Relaxed crystal structures

Tl3TaSe2S2 (Fmm2), relaxed in r2SCAN+rVV10:
{"group": "Fmm2", "cell": {"a": 10.628, "b": 11.331, "c": 7.812}, "sites": [["Tl", "4a", 0, 0, 0], ["Tl", "8b", 0.25, 0.25, 0.0547], ["Ta", "4a", 0, 0, 0.5082], ["Se", "8c", 0, 0.1768, 0.3358], ["S", "8d", 0.1715, 0, 0.6799]]}

Tl3TaSe2S2 (P-421m), relaxed in r2SCAN+rVV10:
{"group": "P-42_1m", "cell": {"a": 7.771, "c": 7.775}, "sites": [["Tl", "2c", 0, 0.5, 0.7494], ["Tl", "4d", 0, 0, 0.2609], ["Ta", "2c", 0, 0.5, 0.2538], ["S", "4e", 0.1681, 0.6681, 0.4223], ["Se", "4e", 0.6794, 0.1794, 0.9249]]}

Ta3O6N (C2/m), relaxed in r2SCAN+rVV10:
{"group": "C2/m", "cell": {"a": 20.605, "b": 3.866, "c": 11.949, "beta": 119.74}, "sites": [["Ta", "2a", 0, 0, 0], ["Ta", "4i", 0.0823, 0, 0.6365], ["Ta", "4i", 0.1075, 0, 0.3716], ["Ta", "4i", 0.1855, 0, 0.0051], ["Ta", "4i", 0.2928, 0, 0.3698], ["O", "4i", 0.0243, 0, 0.4186], ["O", "4i", 0.047, 0, 0.1998], ["O", "4i", 0.1031, 0, 0.02], ["O", "4i", 0.1283, 0, 0.8132], ["O", "4i", 0.2062, 0, 0.3815], ["O", "4i", 0.2519, 0, 0.1938], ["O", "4i", 0.291, 0, 0.9969], ["O", "4i", 0.3739, 0, 0.5815], ["O", "4i", 0.407, 0, 0.3779], ["N", "2b", 0, 0.5, 0], ["N", "4i", 0.1705, 0, 0.5952]]}
